Relaxed point defects in CuPSe (Pbcn)

Each is one defect in a periodic cell, named by the atoms that it adds and removes. Nearby atoms may have rearranged, and its site needn't be the most stable one. Unless it was free, the lattice is the bulk crystal's, which may come from another functional.

One P vacancy (Cu32P31Se32, charge -1), relaxed in r2SCAN:
95
Lattice="0 12.9938 0 -11.5927 6.4969 0 0 6.4969 12.3149" pbc="T T T"
Se -1.767 4.582 0.208
Se -3.909 7.752 0.238
Se -3.946 14.286 0.226
Se -1.848 11.059 0.288
Cu -7.76 14.171 0.345
P -0.094 1.061 0.39
P -5.665 4.296 0.376
Cu -7.598 7.573 0.449
P -5.675 10.799 0.39
Cu -9.803 17.206 0.416
Cu -9.866 10.914 0.467
Cu -1.733 4.319 2.595
P -11.526 13.939 2.582
Cu -4.011 14.035 2.637
Cu -3.989 7.559 2.662
P -5.94 10.789 2.693
Cu -1.789 10.757 2.681
P -5.92 17.271 2.674
P -11.454 20.52 2.687
Se -7.727 14.301 2.814
Se -9.756 17.443 2.843
Se -7.688 7.765 2.854
Se -9.759 11.02 2.886
Se -3.899 5.213 3.283
Se -1.854 8.457 3.341
Se -3.915 11.717 3.308
Se -1.857 14.983 3.277
P -5.698 15.198 3.436
P -0.13 5.519 3.548
Cu -9.812 8.7 3.531
P -5.676 8.718 3.461
P -0.12 11.942 3.468
Cu -7.615 11.983 3.481
Cu -7.617 18.418 3.482
Cu -9.902 15.109 3.568
Cu -3.997 5.42 5.68
Cu -1.787 8.688 5.731
Cu -4.002 11.928 5.705
P -5.921 15.191 5.749
Cu -1.765 15.169 5.677
P -5.912 8.695 5.771
P -11.465 11.932 5.821
P -11.45 18.434 5.769
Se -7.655 11.702 5.912
Se -7.658 18.197 5.911
Se -9.703 21.456 5.929
Se -9.726 14.938 5.951
Se -1.88 4.496 6.408
Se -3.932 7.757 6.397
Se -1.863 11.02 6.395
Se -3.931 14.27 6.368
P -5.672 10.777 6.542
P -0.105 14.009 6.534
P -5.669 17.271 6.525
P -0.134 7.515 6.576
Cu -9.786 10.784 6.639
Cu -7.581 14.034 6.606
Cu -9.792 17.266 6.614
Cu -7.575 20.531 6.601
Cu -3.991 7.543 8.814
Cu -1.725 10.817 8.788
Cu -4.012 14.002 8.777
P -5.909 17.263 8.847
Cu -1.763 17.27 8.81
P -11.401 20.508 8.831
P -5.913 10.764 8.85
P -11.455 14.014 8.871
Se -9.71 10.999 9.028
Se -7.666 14.261 9.008
Se -9.704 17.491 9.014
Se -7.665 20.757 8.988
Se -1.83 14.91 9.392
Se -1.845 8.485 9.474
Se -3.895 11.691 9.458
Se -3.896 18.208 9.467
P -5.671 8.704 9.631
P -5.651 15.202 9.627
P -0.109 5.445 9.65
Cu -7.574 11.943 9.681
P -0.07 11.966 9.698
Cu -9.794 15.175 9.712
Cu -7.573 18.435 9.674
Cu -9.784 21.686 9.766
Cu -2.086 15.472 11.633
Cu -1.782 8.709 11.873
Cu -3.935 11.885 11.872
P -5.9 15.194 11.94
Cu -3.991 18.432 11.87
P -11.419 18.733 11.917
P -5.955 21.697 11.928
P -11.429 24.959 11.929
Se -7.664 11.72 12.09
Se -9.713 15.062 12.112
Se -7.656 18.238 12.087
Se -9.947 21.37 12.064

One P vacancy (Cu32P31Se32, charge -3), relaxed in r2SCAN:
95
Lattice="0 12.9938 0 -11.5927 6.4969 0 0 6.4969 12.3149" pbc="T T T"
Se -1.858 4.466 0.213
Se -3.881 7.737 0.238
Se -1.816 10.948 0.25
Se -3.921 14.263 0.221
P -0.109 1.021 0.369
P -5.679 4.29 0.374
Cu -7.612 7.591 0.434
P -5.684 10.799 0.374
Cu -10.05 11.077 0.381
Cu -7.699 14.167 0.376
Cu -9.785 17.164 0.418
P -11.514 13.972 2.545
Cu -1.764 4.34 2.615
Cu -4.009 14.053 2.633
Cu -3.974 7.575 2.666
P -5.941 10.787 2.677
Cu -1.787 10.775 2.661
P -5.93 17.266 2.681
P -11.461 20.512 2.674
Se -9.794 11.031 2.827
Se -7.73 14.292 2.819
Se -7.688 7.771 2.855
Se -9.745 17.472 2.855
Se -3.916 5.229 3.305
Se -3.92 11.728 3.3
Se -1.856 14.978 3.283
Se -1.85 8.475 3.365
P -5.695 15.205 3.448
P -0.147 5.554 3.504
Cu -9.822 8.711 3.514
P -5.669 8.724 3.455
Cu -7.64 11.957 3.453
P -0.123 11.953 3.462
Cu -9.896 15.115 3.538
Cu -7.612 18.43 3.488
Cu -4 5.431 5.7
Cu -1.764 8.688 5.744
Cu -4.007 11.929 5.701
Cu -1.762 15.168 5.685
P -5.917 8.699 5.767
P -11.467 11.954 5.79
P -5.917 15.196 5.757
P -11.458 18.447 5.759
Se -7.66 11.704 5.899
Se -9.72 14.947 5.942
Se -7.655 18.192 5.915
Se -9.707 21.46 5.918
Se -1.873 4.503 6.402
Se -3.93 7.773 6.399
Se -1.865 11.024 6.392
Se -3.927 14.271 6.381
P -5.675 10.779 6.542
P -0.106 14.003 6.544
P -5.665 17.273 6.541
P -0.113 7.511 6.585
Cu -9.8 10.795 6.62
Cu -7.579 14.042 6.613
Cu -9.809 17.28 6.61
Cu -7.577 20.533 6.6
Cu -3.981 7.53 8.814
Cu -1.733 10.809 8.795
Cu -3.985 14.015 8.799
Cu -1.749 17.287 8.801
P -11.395 20.495 8.832
P -5.906 10.759 8.854
P -11.428 14.006 8.886
P -5.908 17.255 8.863
Se -9.705 11.008 9.015
Se -7.662 14.252 9.02
Se -9.713 17.502 8.995
Se -7.649 20.746 8.988
Se -1.811 14.938 9.397
Se -1.833 8.463 9.459
Se -3.887 11.696 9.468
Se -3.889 18.2 9.475
P -5.654 8.701 9.634
P -5.643 15.195 9.639
P -0.095 5.449 9.663
Cu -7.57 11.926 9.693
P -0.102 11.965 9.721
Cu -9.788 15.195 9.736
Cu -7.58 18.419 9.686
Cu -9.767 21.668 9.745
Cu -1.849 15.235 11.722
Cu -1.765 8.68 11.86
Cu -3.966 11.866 11.889
P -0.072 12.443 11.89
Cu -3.962 18.407 11.889
P -5.935 21.675 11.937
P -5.882 15.184 11.952
P -11.399 24.916 11.956
Se -7.674 11.732 12.107
Se -9.749 15.113 12.145
Se -7.698 18.222 12.094
Se -9.853 21.389 12.075

One P vacancy (Cu32P31Se32, charge -2, atomic moments summing to 0.7 μB), loosely relaxed in r2SCAN:
95
Lattice="0 12.9938 0 -11.5927 6.4969 0 0 6.4969 12.3149" pbc="T T T"
Se -1.801 4.538 0.211
Se -3.908 7.76 0.229
Se -3.937 14.282 0.222
Se -1.842 11.064 0.301
P -0.094 1.052 0.382
P -5.666 4.3 0.373
Cu -7.606 7.575 0.443
P -5.685 10.799 0.381
Cu -9.917 10.962 0.441
Cu -7.733 14.175 0.358
Cu -9.805 17.195 0.42
Cu -1.746 4.321 2.61
P -11.518 13.942 2.554
Cu -4.01 14.043 2.635
Cu -3.98 7.57 2.658
P -5.939 10.786 2.686
Cu -1.787 10.756 2.701
P -5.921 17.268 2.676
P -11.454 20.516 2.686
Se -7.729 14.293 2.814
Se -7.687 7.763 2.854
Se -9.772 11.023 2.871
Se -9.749 17.456 2.854
Se -3.903 5.224 3.291
Se -3.918 11.722 3.306
Se -1.856 14.974 3.286
Se -1.85 8.453 3.35
P -5.698 15.2 3.44
P -0.139 5.531 3.529
Cu -9.813 8.703 3.527
P -5.672 8.719 3.457
P -0.117 11.948 3.471
Cu -7.623 11.969 3.472
Cu -9.902 15.103 3.547
Cu -7.613 18.42 3.485
Cu -3.995 5.421 5.687
Cu -1.773 8.686 5.732
Cu -4.001 11.926 5.704
Cu -1.76 15.167 5.688
P -5.913 8.693 5.768
P -11.464 11.941 5.808
P -5.921 15.19 5.751
P -11.451 18.438 5.768
Se -7.656 11.699 5.908
Se -9.724 14.94 5.942
Se -7.657 18.191 5.912
Se -9.704 21.454 5.927
Se -1.874 4.498 6.41
Se -3.928 7.763 6.394
Se -1.861 11.018 6.395
Se -3.93 14.268 6.374
P -5.67 10.775 6.54
P -0.104 14.002 6.546
P -5.666 17.27 6.529
P -0.124 7.511 6.578
Cu -9.792 10.785 6.631
Cu -7.581 14.035 6.606
Cu -9.8 17.267 6.61
Cu -7.575 20.528 6.601
Cu -3.989 7.538 8.81
P -5.91 10.76 8.85
Cu -1.732 10.807 8.791
Cu -4.006 14.005 8.786
P -5.909 17.259 8.849
Cu -1.756 17.271 8.815
P -11.392 20.499 8.841
P -11.445 14.005 8.876
Se -9.708 11.002 9.022
Se -7.664 14.253 9.009
Se -9.704 17.489 9.002
Se -7.658 20.751 8.987
Se -1.825 14.912 9.397
Se -1.842 8.468 9.469
Se -3.892 11.692 9.463
Se -3.894 18.204 9.469
P -5.664 8.703 9.632
P -5.652 15.2 9.63
P -0.102 5.445 9.657
Cu -7.572 11.933 9.684
P -0.082 11.954 9.7
Cu -9.792 15.177 9.717
Cu -7.576 18.426 9.676
Cu -9.773 21.679 9.759
Cu -2.075 15.485 11.637
Cu -1.773 8.703 11.871
Cu -3.942 11.889 11.879
P -5.905 15.194 11.943
Cu -3.994 18.429 11.872
P -11.49 18.783 11.895
P -5.947 21.695 11.932
P -11.417 24.954 11.941
Se -7.669 11.723 12.096
Se -9.722 15.081 12.122
Se -7.673 18.237 12.088
Se -9.904 21.391 12.069

One interstitial Cu atom (Cu33P32Se32, charge -1), loosely relaxed in r2SCAN:
97
Lattice="0 12.9938 0 -11.5927 6.4969 0 0 6.4969 12.3149" pbc="T T T"
Se -1.873 4.538 0.25
Se -3.911 7.81 0.202
Se -1.828 11.057 0.243
Se -3.888 14.281 0.244
P -5.597 10.843 0.349
P -0.097 1.06 0.375
P -5.622 4.287 0.379
Cu -7.518 7.599 0.44
P -0.121 7.562 0.384
Cu -9.787 10.843 0.446
Cu -7.544 14.061 0.457
Cu -9.793 17.285 0.456
Cu -1.766 4.319 2.645
Cu -3.982 7.55 2.619
Cu -1.765 10.804 2.632
Cu -3.975 14.043 2.638
P -5.895 10.777 2.663
P -11.458 14.048 2.688
P -5.877 17.279 2.661
P -11.452 20.542 2.68
Se -7.655 7.833 2.831
Se -7.665 14.275 2.846
Se -9.72 17.555 2.85
Se -9.715 11.044 2.859
Se -3.887 5.234 3.325
Se -1.855 8.483 3.316
Se -3.896 11.726 3.308
Se -1.844 14.986 3.306
P -5.645 15.214 3.442
Cu -7.545 18.498 3.389
P -0.111 5.487 3.483
Cu -9.801 8.714 3.529
P -5.631 8.734 3.465
Cu -7.56 11.952 3.498
P -0.124 11.983 3.468
Cu -9.782 15.237 3.466
Cu -4.005 5.448 5.733
Cu -1.795 8.683 5.729
Cu -3.999 11.956 5.705
P -5.897 15.226 5.71
Cu -1.773 15.216 5.711
P -5.873 8.697 5.78
P -11.472 11.961 5.793
Se -7.631 18.32 5.77
P -11.486 18.48 5.767
Se -7.634 11.629 5.906
Se -9.707 14.913 5.889
Se -9.722 21.465 5.93
Se -1.866 4.537 6.419
Se -1.88 11.025 6.389
Se -3.914 14.299 6.363
Se -3.92 7.762 6.457
P -5.713 17.319 6.537
Cu -9.757 17.435 6.549
P -0.13 7.53 6.569
Cu -9.813 10.79 6.616
P -5.627 10.759 6.555
Cu -7.418 13.873 6.6
P -0.13 14.038 6.555
Cu -7.573 20.586 6.609
Cu -8.433 15.758 7.722
P -6.688 16.954 8.488
Cu -1.816 10.786 8.797
Cu -4.003 14.117 8.775
Cu -1.76 17.383 8.847
Cu -3.967 7.309 8.933
P -5.851 10.696 8.865
P -11.432 14.039 8.869
P -11.482 20.508 8.866
Se -9.706 10.965 9.012
Se -9.748 17.578 9.042
Se -7.642 20.824 8.994
Se -7.608 13.948 9.157
Se -1.858 8.459 9.443
Se -3.905 11.771 9.443
Se -1.843 15.029 9.439
Se -3.92 18 9.474
P -0.075 5.47 9.636
P -5.578 8.639 9.633
P -5.694 15.297 9.566
P -0.188 11.968 9.658
Cu -9.747 15.157 9.738
Cu -7.512 18.578 9.708
Cu -9.815 21.652 9.709
Cu -7.572 11.668 9.778
Cu -1.758 8.718 11.84
Cu -3.986 11.967 11.842
Cu -1.764 15.231 11.842
Cu -3.939 18.486 11.764
P -5.883 15.272 11.877
P -11.478 18.478 11.939
P -5.87 21.693 11.929
P -11.43 24.973 11.93
Se -9.678 14.999 12.123
Se -7.616 18.236 12.071
Se -9.694 21.463 12.101
Se -7.628 11.713 12.159

One interstitial Cu atom (Cu33P32Se32, charge -3), loosely relaxed in r2SCAN:
97
Lattice="0 12.9938 0 -11.5927 6.4969 0 0 6.4969 12.3149" pbc="T T T"
Se -1.858 4.5 0.231
Se -1.889 11.009 0.218
Se -3.94 14.246 0.253
P -0.116 1.023 0.372
P -5.689 4.275 0.384
Cu -7.568 7.53 0.406
P -0.123 7.514 0.382
Se -3.909 7.699 0.354
P -5.635 10.722 0.402
Cu -9.811 10.773 0.448
Cu -7.568 14 0.357
Cu -9.803 17.298 0.44
Cu -1.795 4.262 2.64
Cu -1.79 10.785 2.624
Cu -4.022 7.493 2.74
P -5.913 10.76 2.686
P -11.458 13.993 2.683
Cu -4.02 14.018 2.673
Se -7.703 14.191 2.733
P -5.967 17.186 2.681
P -11.472 20.496 2.685
Se -7.668 7.735 2.821
Se -9.753 10.979 2.858
Se -9.718 17.498 2.851
Se -3.944 5.155 3.296
Se -1.857 8.447 3.289
Se -3.906 11.694 3.337
Se -1.86 14.933 3.342
P -0.147 5.443 3.483
Cu -9.795 8.641 3.513
P -5.687 8.713 3.486
Cu -7.605 11.91 3.483
P -0.121 11.933 3.467
P -5.733 15.137 3.531
Cu -9.789 15.151 3.503
Cu -7.583 18.398 3.6
P -6.819 15.6 5.383
Cu -4.063 5.364 5.688
Cu -1.834 8.71 5.68
P -5.928 8.774 5.776
P -11.513 11.961 5.794
Cu -3.976 12.005 5.756
Cu -1.773 15.127 5.78
P -11.45 18.456 5.778
Se -7.66 11.694 5.885
Se -9.809 14.964 5.919
Se -9.697 21.515 5.918
Se -7.716 18.49 6.044
Se -3.961 7.753 6.301
Se -1.902 4.484 6.38
Se -1.858 11.005 6.373
Se -3.873 14.271 6.399
P -0.209 7.538 6.543
P -5.642 10.845 6.532
P -0.076 14.039 6.549
P -5.81 17.253 6.461
Cu -9.831 10.831 6.632
Cu -7.687 13.95 6.648
Cu -9.765 17.322 6.595
Cu -7.591 20.742 6.709
Cu -5.806 15.204 7.727
Cu -3.989 7.76 8.684
P -5.949 10.834 8.838
Cu -1.767 10.855 8.768
P -11.518 14.046 8.836
Cu -3.919 13.953 8.755
Cu -1.846 17.326 8.815
P -11.386 20.538 8.839
P -5.795 17.257 8.94
Se -9.745 11.023 9.023
Se -7.733 14.295 8.995
Se -9.702 17.496 9.022
Se -7.651 20.765 9.078
Se -3.879 18.512 9.343
Se -1.886 8.548 9.464
Se -3.918 11.698 9.497
Se -1.781 14.967 9.473
P -0.155 5.471 9.618
P -5.662 8.789 9.608
Cu -7.605 12.029 9.596
P -0.088 11.984 9.606
Cu -9.834 15.162 9.607
Cu -7.535 18.398 9.703
Cu -9.764 21.717 9.696
P -4.76 15.613 10.025
Cu -4.018 18.406 11.776
Cu -1.799 8.666 11.874
Cu -3.998 11.905 11.884
P -5.85 15.14 11.879
Cu -1.809 15.155 11.888
P -11.458 18.448 11.916
P -5.905 21.702 11.905
P -11.479 24.939 11.919
Se -7.664 11.693 12.027
Se -9.717 14.949 12.043
Se -7.64 18.141 12.104
Se -9.716 21.453 12.086

One interstitial Cu atom (Cu33P32Se32, charge -2, atomic moments summing to 0.7 μB), loosely relaxed in r2SCAN:
97
Lattice="0 12.9938 0 -11.5927 6.4969 0 0 6.4969 12.3149" pbc="T T T"
Se -1.859 4.502 0.228
Se -1.889 11.012 0.221
Se -3.937 14.245 0.248
Se -3.911 7.703 0.349
P -0.122 1.022 0.374
P -5.691 4.273 0.391
Cu -7.574 7.533 0.415
P -0.127 7.515 0.382
P -5.641 10.73 0.4
Cu -7.576 14 0.361
Cu -9.805 17.292 0.444
Cu -9.81 10.766 0.451
Cu -1.787 4.264 2.634
Cu -1.784 10.786 2.627
Cu -4.018 7.495 2.737
P -5.913 10.759 2.681
P -11.459 14.002 2.684
Cu -4.01 14.017 2.662
Se -7.697 14.198 2.739
P -5.96 17.209 2.677
P -11.467 20.502 2.685
Se -7.672 7.742 2.826
Se -9.753 10.987 2.857
Se -9.719 17.5 2.852
Se -3.934 5.158 3.288
Se -1.858 8.453 3.294
Se -3.907 11.695 3.326
Se -1.857 14.938 3.334
P -0.145 5.449 3.479
Cu -9.794 8.655 3.51
P -5.686 8.709 3.483
Cu -7.604 11.914 3.478
P -0.12 11.941 3.471
P -5.717 15.148 3.497
Cu -9.785 15.156 3.505
Cu -7.584 18.406 3.592
P -6.765 15.575 5.406
Cu -4.06 5.38 5.674
Cu -1.835 8.716 5.685
Cu -3.994 11.989 5.731
P -5.931 8.763 5.778
P -11.513 11.967 5.79
Cu -1.789 15.162 5.771
P -11.464 18.455 5.778
Se -7.661 11.687 5.879
Se -9.801 14.959 5.918
Se -9.718 21.521 5.916
Se -7.719 18.473 6.031
Se -3.965 7.758 6.316
Se -1.905 4.503 6.383
Se -1.874 11.017 6.378
Se -3.879 14.252 6.414
P -0.203 7.541 6.539
P -5.651 10.832 6.537
P -0.092 14.042 6.547
P -5.801 17.269 6.454
Cu -9.832 10.836 6.636
Cu -7.685 13.939 6.65
Cu -9.776 17.316 6.589
Cu -7.605 20.732 6.702
Cu -5.787 15.158 7.703
Cu -3.985 7.746 8.703
P -5.948 10.828 8.84
Cu -1.77 10.853 8.773
Cu -3.893 13.948 8.758
P -11.506 14.043 8.831
Cu -1.836 17.322 8.815
P -11.386 20.532 8.837
P -5.806 17.255 8.929
Se -9.737 11.029 9.026
Se -7.721 14.294 8.985
Se -9.704 17.504 9.015
Se -7.65 20.76 9.076
Se -3.878 18.488 9.355
Se -1.869 8.543 9.468
Se -3.92 11.697 9.507
Se -1.778 14.966 9.475
P -0.148 5.472 9.621
P -5.667 8.782 9.614
Cu -7.6 12.028 9.608
P -0.088 11.981 9.613
Cu -9.828 15.176 9.617
Cu -7.54 18.392 9.706
Cu -9.762 21.716 9.695
P -4.799 15.596 9.999
Cu -4.019 18.409 11.78
Cu -1.8 8.67 11.875
Cu -4.001 11.906 11.894
P -5.86 15.143 11.898
Cu -1.813 15.16 11.888
P -11.456 18.445 11.923
P -5.907 21.694 11.914
P -11.479 24.938 11.925
Se -7.665 11.696 12.04
Se -9.721 14.945 12.05
Se -7.644 18.143 12.103
Se -9.721 21.451 12.087

One interstitial P atom (Cu32P33Se32, charge +1), relaxed in r2SCAN:
97
Lattice="0 12.9938 0 -11.5927 6.4969 0 0 6.4969 12.3149" pbc="T T T"
Se -1.885 4.52 0.237
Se -3.923 7.784 0.211
Se -1.855 11.022 0.226
Se -3.912 14.266 0.233
P -0.098 1.039 0.36
P -5.646 4.271 0.391
Cu -7.571 7.548 0.435
P -0.127 7.523 0.381
Cu -9.809 10.805 0.442
P -5.661 10.788 0.37
Cu -7.552 14.02 0.468
Cu -9.818 17.264 0.468
Cu -1.754 4.307 2.632
Cu -3.994 7.563 2.624
Cu -1.759 10.807 2.622
Cu -3.986 14.039 2.636
P -5.896 10.795 2.669
P -11.467 14.035 2.664
P -5.884 17.286 2.685
P -11.447 20.543 2.665
Se -7.662 7.792 2.835
Se -9.709 11.036 2.843
Se -7.659 14.287 2.857
Se -9.707 17.563 2.852
Se -3.88 5.249 3.272
Se -1.857 8.481 3.284
Se -3.89 11.725 3.298
Se -1.846 14.977 3.279
P -5.659 8.74 3.448
Cu -9.809 15.234 3.439
P -0.102 5.48 3.468
Cu -9.794 8.71 3.515
Cu -7.57 11.961 3.48
P -0.111 11.985 3.457
P -5.641 15.223 3.456
Cu -7.551 18.466 3.503
Cu -3.957 5.535 5.652
Cu -1.76 8.748 5.673
Cu -3.992 11.975 5.686
Cu -1.762 15.24 5.673
P -5.912 8.742 5.752
P -11.434 12.003 5.768
Se -9.74 15.059 5.836
P -5.84 15.28 5.753
P -11.458 18.503 5.758
Se -7.636 11.753 5.889
Se -7.623 18.245 5.916
Se -9.701 21.475 5.917
Se -1.848 4.572 6.35
Se -3.907 7.847 6.362
Se -1.86 11.061 6.37
Se -3.896 14.31 6.379
P -0.098 7.596 6.518
P -5.651 10.819 6.536
P -0.119 14.066 6.526
P -5.606 17.383 6.513
Cu -9.792 10.809 6.601
Cu -7.544 14.121 6.602
Cu -9.789 17.353 6.607
Cu -7.567 20.572 6.595
P -7.582 15.442 8.624
Cu -3.985 7.589 8.744
Se -8.467 13.41 8.707
Cu -1.759 17.319 8.736
P -5.904 10.729 8.849
Cu -1.849 10.797 8.766
P -11.502 14.082 8.838
Cu -4.032 14.079 8.786
P -5.763 17.418 8.832
P -11.518 20.482 8.835
Se -9.877 10.737 9.019
Se -9.766 17.588 9.016
Se -7.665 20.779 8.984
Se -1.873 15.009 9.449
Se -1.889 8.494 9.466
Se -3.941 11.754 9.461
Se -3.796 18.328 9.459
P -0.122 5.476 9.63
P -5.646 8.686 9.624
P -0.211 11.948 9.635
Cu -9.74 15.256 9.64
P -5.634 15.352 9.62
Cu -7.512 18.482 9.673
Cu -7.683 11.523 9.819
Cu -9.822 21.469 9.773
Cu -1.771 8.697 11.866
Cu -4.005 11.944 11.857
P -5.91 15.205 11.922
Cu -1.772 15.199 11.854
P -11.488 18.445 11.928
Cu -3.985 18.429 11.857
P -5.897 21.677 11.931
P -11.449 24.948 11.924
Se -9.684 14.978 12.068
Se -7.651 18.2 12.065
Se -9.7 21.432 12.135
Se -7.658 11.685 12.153

One interstitial P atom (Cu32P33Se32, charge +3), loosely relaxed in r2SCAN:
97
Lattice="0 12.9938 0 -11.5927 6.4969 0 0 6.4969 12.3149" pbc="T T T"
Se -1.878 4.543 0.236
Se -3.937 7.751 0.232
Se -1.881 11.055 0.219
Se -3.917 14.296 0.234
P -0.127 1.063 0.393
P -5.681 4.283 0.38
P -0.088 7.542 0.365
Cu -9.812 10.784 0.442
P -5.695 10.78 0.385
Cu -7.585 14.031 0.448
Cu -7.593 7.521 0.476
Cu -9.81 17.302 0.451
Cu -1.757 4.305 2.637
Cu -4.007 7.509 2.641
Cu -1.751 10.758 2.603
Cu -3.99 14.047 2.64
P -5.923 10.751 2.677
P -11.451 14.057 2.663
P -5.925 17.266 2.676
P -11.464 20.531 2.702
Se -9.7 11.017 2.829
Se -7.69 14.249 2.837
Se -9.714 17.535 2.846
Se -7.684 7.755 2.858
Se -3.899 11.69 3.216
Se -3.911 5.197 3.299
Se -1.865 8.452 3.28
P -0.075 5.481 3.435
Se -1.863 14.983 3.353
P -5.692 15.195 3.429
Cu -9.801 8.706 3.521
P -5.675 8.683 3.464
Cu -7.574 11.943 3.507
P -0.119 11.953 3.454
Cu -9.8 15.223 3.517
Cu -7.575 18.441 3.532
Cu -3.964 11.573 5.556
Cu -4.017 5.471 5.668
Cu -1.791 8.708 5.669
P -11.308 12.071 5.709
P -5.999 15.165 5.729
P -11.45 18.479 5.747
P -5.944 8.636 5.759
Cu -1.895 15.219 5.802
Se -7.628 11.724 5.911
Se -9.712 15.046 5.923
Se -7.589 18.149 5.919
Se -9.708 21.49 5.927
Se -4.083 13.936 6.172
Se -1.758 4.709 6.303
Se -3.935 7.775 6.384
Se -1.82 11.009 6.411
P -0.098 7.597 6.517
P -5.703 10.708 6.544
P -0.1 14.052 6.525
Cu -9.747 10.825 6.612
Cu -7.649 14.05 6.639
P -5.552 17.207 6.612
Cu -9.766 17.365 6.623
Cu -7.604 20.464 6.605
P -3.168 15.814 7.643
Cu -4.081 14.019 8.724
Cu -4.011 7.594 8.78
P -5.951 10.787 8.84
Cu -1.791 10.806 8.806
P -11.473 14.075 8.832
Cu -1.834 17.379 8.775
P -11.397 20.507 8.827
P -5.938 17.306 8.876
Se -9.748 11.041 9.007
Se -7.714 14.287 9.024
Se -9.726 17.534 9.015
Se -7.682 20.785 8.997
Se -1.877 8.49 9.468
Se -3.938 11.743 9.451
Se -1.824 14.931 9.538
Se -3.963 18.297 9.531
P -0.116 5.52 9.639
P -5.687 8.729 9.64
P -0.122 11.956 9.644
Cu -7.608 11.966 9.678
Cu -9.833 15.227 9.722
P -5.742 15.236 9.667
Cu -7.601 18.479 9.697
Cu -9.797 21.712 9.692
Cu -4.012 11.929 11.847
Cu -1.782 8.725 11.866
P -11.467 18.453 11.937
Cu -4.027 18.465 11.919
P -5.92 21.688 11.94
P -11.466 24.973 11.94
P -5.935 15.179 11.958
Cu -1.817 15.234 12.021
Se -7.665 11.704 12.078
Se -9.713 14.962 12.104
Se -7.677 18.203 12.089
Se -9.696 21.482 12.081

One interstitial P atom (Cu32P33Se32, charge -1), loosely relaxed in r2SCAN:
97
Lattice="0 12.9938 0 -11.5927 6.4969 0 0 6.4969 12.3149" pbc="T T T"
Se -3.95 7.857 0.243
Se -3.933 14.327 0.246
P -0.116 1.141 0.332
Se -1.901 4.584 0.255
Se -1.863 11.105 0.31
P -5.707 4.322 0.423
Cu -7.585 7.582 0.431
P -0.113 7.58 0.416
Cu -9.795 10.841 0.441
P -5.673 10.841 0.407
Cu -7.609 14.104 0.479
Cu -9.831 17.336 0.484
Cu -1.787 4.35 2.64
Cu -4.028 7.544 2.632
P -11.406 20.689 2.561
P -5.904 10.822 2.728
Cu -1.751 10.94 2.737
P -11.472 14.062 2.708
Cu -3.986 14.091 2.677
P -5.953 17.304 2.727
Se -7.625 7.775 2.815
Se -9.69 11.137 2.826
Se -7.694 14.311 2.871
Se -9.773 17.567 2.884
Se -1.891 8.483 3.203
Se -3.931 5.25 3.32
Se -1.826 15.033 3.301
Cu -9.707 8.822 3.376
Se -3.9 11.769 3.402
P -0.112 5.478 3.48
P -5.65 8.754 3.476
P -5.686 15.252 3.488
Cu -7.558 12 3.569
P -0.074 12.206 3.556
Cu -9.829 15.235 3.578
Cu -7.627 18.455 3.575
Cu -1.813 8.313 5.6
P -10.685 19.326 5.639
Cu -4 5.447 5.709
Se -9.637 8.44 5.75
Se -0.677 10.411 5.742
Cu -1.811 15.213 5.702
P -5.892 8.715 5.777
P -11.433 11.821 5.769
Cu -3.999 11.986 5.818
P -5.989 15.257 5.785
Se -7.686 11.675 5.962
Se -9.691 14.863 5.961
Se -7.697 18.178 5.983
Se -1.884 4.502 6.4
Se -3.924 7.765 6.423
Se -4.028 14.356 6.379
P -0.079 7.364 6.531
P -5.678 17.311 6.547
Cu -7.565 20.545 6.543
P -5.675 10.789 6.569
Cu -7.576 14.003 6.632
Cu -10.072 17.332 6.637
Cu -9.793 10.693 6.667
P -0.82 13.568 6.767
P -2.049 11.726 6.873
Cu -4.041 7.548 8.831
P -11.485 14.024 8.826
Cu -4.033 14.07 8.792
P -5.953 17.304 8.847
Cu -1.811 17.304 8.805
P -5.984 10.779 8.872
Cu -1.885 10.85 8.928
P -11.589 20.481 8.855
Se -9.778 11.005 9.04
Se -7.691 14.281 9.014
Se -9.787 17.554 9.021
Se -7.72 20.786 8.972
Se -1.893 8.5 9.408
Se -1.927 14.999 9.547
Se -3.936 18.226 9.486
P -5.719 8.723 9.636
Se -4.045 11.766 9.587
Cu -9.835 15.213 9.635
P -5.694 15.251 9.626
Cu -9.884 21.644 9.645
P -0.168 5.484 9.654
Cu -7.652 11.96 9.68
P -0.173 11.954 9.745
Cu -7.63 18.47 9.668
Cu -1.804 8.773 11.815
P -5.936 15.262 11.928
Cu -1.778 15.275 11.934
Cu -3.997 18.48 11.885
P -11.47 25.02 11.946
Cu -4.051 12.014 11.964
Se -9.694 15.03 12.029
P -11.475 18.509 11.974
P -5.935 21.732 11.95
Se -7.687 11.74 12.095
Se -7.655 18.274 12.091
Se -9.727 21.519 12.068
